Relaxed surfaces of MgV2O5 (Cmcm)

Miller indices refer to the conventional cell with roughly a = 3.7 Å, b = 10.2 Å, c = 11.2 Å. A slab's termination, or an adsorbate's site, needn't be the most stable one. Unless it was free, the lattice is the bulk crystal's, which may come from another functional.

A (010) slab with OH added as an adsorbate (1 H, 8 Mg, 41 O and 16 V atoms), relaxed in r2SCAN with the first 32 atoms held:
66
Lattice="7.3381 0 0 0 11.0115 0 0 0 23.712" pbc="T T F"
O 3.657 1.158 5.971
O 7.326 1.158 5.971
O 3.657 4.348 5.971
O 7.326 4.348 5.971
Mg 0.005 8.259 7.174
Mg 3.674 8.259 7.174
V 3.654 1.042 7.541
V 7.323 1.042 7.541
V 3.654 4.463 7.541
V 7.323 4.463 7.541
O 1.84 8.258 7.617
O 5.509 8.259 7.617
O 0.005 6.429 7.985
O 3.674 6.429 7.985
O 0.005 10.088 7.985
O 3.674 10.088 7.985
O 1.819 0.841 8.252
O 5.488 0.841 8.252
O 1.819 4.665 8.252
O 5.488 4.665 8.252
O 3.655 2.753 8.523
O 7.324 2.753 8.523
V 1.842 6.529 8.669
V 5.511 6.53 8.669
V 1.842 9.988 8.669
V 5.511 9.988 8.669
Mg 1.82 2.753 9.383
Mg 5.489 2.753 9.383
O 1.835 6.911 10.242
O 5.504 6.911 10.242
O 1.835 9.606 10.242
O 5.504 9.607 10.242
O 1.813 1.314 10.83
O 1.812 4.192 10.83
O 5.482 1.432 11.056
O 5.482 4.074 11.055
Mg 1.823 8.258 11.833
Mg 5.494 8.259 11.81
V 1.809 1 12.418
V 1.809 4.506 12.417
V 5.478 1.099 12.643
V 5.478 4.407 12.643
O 3.687 8.259 12.697
O 7.298 8.259 12.696
O 5.492 6.313 13.006
O 1.824 6.405 12.966
O 1.824 10.112 12.966
O 5.491 10.204 13.008
O 1.811 2.753 13.062
O 0.017 0.909 13.252
O 3.604 0.908 13.255
O 0.017 4.597 13.252
O 3.605 4.597 13.253
V 3.652 6.539 13.647
V 7.332 6.54 13.649
V 3.652 9.977 13.647
V 7.332 9.977 13.65
O 5.48 2.753 13.759
Mg 0.215 2.753 14.268
Mg 3.406 2.753 14.269
O 3.648 6.707 15.204
O 7.334 6.706 15.206
O 3.649 9.808 15.204
O 7.334 9.811 15.207
O 1.81 2.754 15.519
H 1.809 2.754 16.477

A (010) slab (8 Mg, 40 O and 16 V atoms), relaxed in r2SCAN with the first 32 atoms held:
64
Lattice="7.3381 0 0 0 11.0115 0 0 0 23.712" pbc="T T F"
O 3.657 1.158 5.971
O 7.326 1.158 5.971
O 3.657 4.348 5.971
O 7.326 4.348 5.971
Mg 0.005 8.259 7.174
Mg 3.674 8.259 7.174
V 3.654 1.042 7.541
V 7.323 1.042 7.541
V 3.654 4.463 7.541
V 7.323 4.463 7.541
O 1.84 8.258 7.617
O 5.509 8.259 7.617
O 0.005 6.429 7.985
O 3.674 6.429 7.985
O 0.005 10.088 7.985
O 3.674 10.088 7.985
O 1.819 0.841 8.252
O 5.488 0.841 8.252
O 1.819 4.665 8.252
O 5.488 4.665 8.252
O 3.655 2.753 8.523
O 7.324 2.753 8.523
V 1.842 6.529 8.669
V 5.511 6.53 8.669
V 1.842 9.988 8.669
V 5.511 9.988 8.669
Mg 1.82 2.753 9.383
Mg 5.489 2.753 9.383
O 1.835 6.911 10.242
O 5.504 6.911 10.242
O 1.835 9.606 10.242
O 5.504 9.607 10.242
O 1.797 1.405 10.97
O 5.513 1.404 10.97
O 1.846 4.102 10.97
O 5.463 4.102 10.97
Mg 1.835 8.258 11.827
Mg 5.504 8.258 11.83
V 1.809 1.024 12.543
V 5.484 1.023 12.543
V 1.816 4.481 12.543
V 5.477 4.482 12.543
O 0 8.257 12.688
O 3.669 8.258 12.689
O 1.837 6.346 12.959
O 5.501 6.347 12.96
O 1.833 10.17 12.958
O 5.506 10.169 12.96
O 3.649 0.923 13.221
O 7.318 0.924 13.235
O 3.649 4.581 13.237
O 7.318 4.582 13.219
O 1.814 2.753 13.596
O 5.483 2.753 13.595
V 0 6.547 13.668
V 3.668 6.549 13.674
V 0 9.967 13.673
V 3.668 9.969 13.669
Mg 3.648 2.749 14.04
Mg 7.318 2.756 14.038
O 3.663 6.669 15.243
O 7.336 6.659 15.238
O 7.336 9.846 15.241
O 3.663 9.857 15.239
